Relaxed crystal structures

TlTaOI4 (C2), relaxed in r2SCAN+rVV10:
{"group": "C2", "cell": {"a": 14.495, "b": 3.924, "c": 8.206, "beta": 106.8}, "sites": [["Tl", "2a", 0, 0, 0], ["Ta", "2b", 0, 0.5296, 0.5], ["O", "2b", 0, 0.0027, 0.5], ["I", "4c", 0.1405, 0.497, 0.3327], ["I", "4c", 0.1439, 0.4978, 0.8088]]}

TlI3 (Pnma), relaxed in r2SCAN+rVV10:
{"group": "Pnma", "cell": {"a": 10.451, "b": 6.351, "c": 9.5}, "sites": [["Tl", "4c", 0.8318, 0.25, 0.4749], ["I", "4c", 0.1503, 0.25, 0.3424], ["I", "4c", 0.3761, 0.25, 0.5421], ["I", "4c", 0.5847, 0.25, 0.7367]]}

I2O3 (Cmcm), relaxed in r2SCAN+rVV10:
{"group": "Cmcm", "cell": {"a": 12.805, "b": 4.289, "c": 7.037}, "sites": [["I", "8g", 0.1348, 0.3437, 0.25], ["O", "8g", 0.1965, 0.7487, 0.25], ["O", "4c", 0, 0.5974, 0.25]]}

I2O3 (C2), relaxed in r2SCAN+rVV10:
{"group": "C2", "cell": {"a": 12.194, "b": 4.179, "c": 4.027, "beta": 77.4}, "sites": [["I", "4c", 0.1283, 0, 0.0939], ["O", "4c", 0.2291, 0.2634, 0.7815], ["O", "2a", 0, 0.2758, 0]]}

TlI3 (Pmma), relaxed in r2SCAN+rVV10:
{"group": "Pmma", "cell": {"a": 9.337, "b": 6.926, "c": 5.024}, "sites": [["Tl", "2e", 0.25, 0, 0.4989], ["I", "2a", 0, 0, 0], ["I", "2d", 0, 0.5, 0.5], ["I", "2f", 0.25, 0.5, 0.8527]]}

TlI7 (P4/mbm), relaxed in r2SCAN+rVV10:
{"group": "P4/mbm", "cell": {"a": 9.557, "c": 7.092}, "sites": [["Tl", "2a", 0, 0, 0], ["I", "2d", 0, 0.5, 0], ["I", "4g", 0.2162, 0.7162, 0], ["I", "8j", 0.0462, 0.2466, 0.5]]}

TlI7 (P21212), relaxed in r2SCAN+rVV10:
{"group": "P2_12_12", "cell": {"a": 9.524, "b": 9.533, "c": 7.268}, "sites": [["Tl", "2a", 0, 0, 0.0985], ["I", "2b", 0, 0.5, 0.0032], ["I", "4c", 0.0033, 0.7521, 0.5057], ["I", "4c", 0.2215, 0.2861, 0.0052], ["I", "4c", 0.2499, 0.5698, 0.4902]]}

TlI7 (Pbam), relaxed in r2SCAN+rVV10:
{"group": "Pbam", "cell": {"a": 9.629, "b": 9.561, "c": 7.113}, "sites": [["Tl", "2a", 0, 0, 0], ["I", "2c", 0, 0.5, 0], ["I", "4g", 0.2128, 0.2813, 0], ["I", "4h", 0.0719, 0.7506, 0.5], ["I", "4h", 0.2551, 0.5059, 0.5]]}

Tl2O (P42/nmc), relaxed in r2SCAN+rVV10:
{"group": "P4_2/nmc", "origin": 1, "cell": {"a": 3.485, "c": 12.272}, "sites": [["O", "2a", 0, 0, 0], ["Tl", "4d", 0, 0.5, 0.1284]]}

TlI7 (P2/m), relaxed in r2SCAN+rVV10:
{"group": "P2/m", "cell": {"a": 6.504, "b": 7.601, "c": 7.36, "beta": 96.38}, "sites": [["Tl", "1a", 0, 0, 0], ["I", "1c", 0, 0, 0.5], ["I", "2m", 0.3926, 0, 0.7447], ["I", "2n", 0.6718, 0.5, 0.8998], ["I", "2n", 0.0891, 0.5, 0.6796]]}

TlI7 (P21/m), relaxed in r2SCAN+rVV10:
{"group": "P2_1/m", "cell": {"a": 8.473, "b": 7.034, "c": 11.724, "beta": 97.12}, "sites": [["Tl", "2e", 0.8594, 0.25, 0.5695], ["I", "2e", 0.0768, 0.25, 0.3323], ["I", "2e", 0.33, 0.25, 0.5388], ["I", "2e", 0.5695, 0.25, 0.7345], ["I", "2e", 0.661, 0.25, 0.1883], ["I", "2e", 0.0981, 0.25, 0.8385], ["I", "2e", 0.3808, 0.25, 0.0347], ["I", "2e", 0.8761, 0.25, 0.0002]]}

TlI7 (Pba2), relaxed in r2SCAN+rVV10:
{"group": "Pba2", "cell": {"a": 9.519, "b": 9.541, "c": 7.272}, "sites": [["Tl", "2a", 0, 0, 0.11], ["I", "2b", 0, 0.5, 0.0147], ["I", "4c", 0.2144, 0.2791, 0.0122], ["I", "4c", 0.0699, 0.7496, 0.5187], ["I", "4c", 0.2525, 0.5027, 0.5187]]}
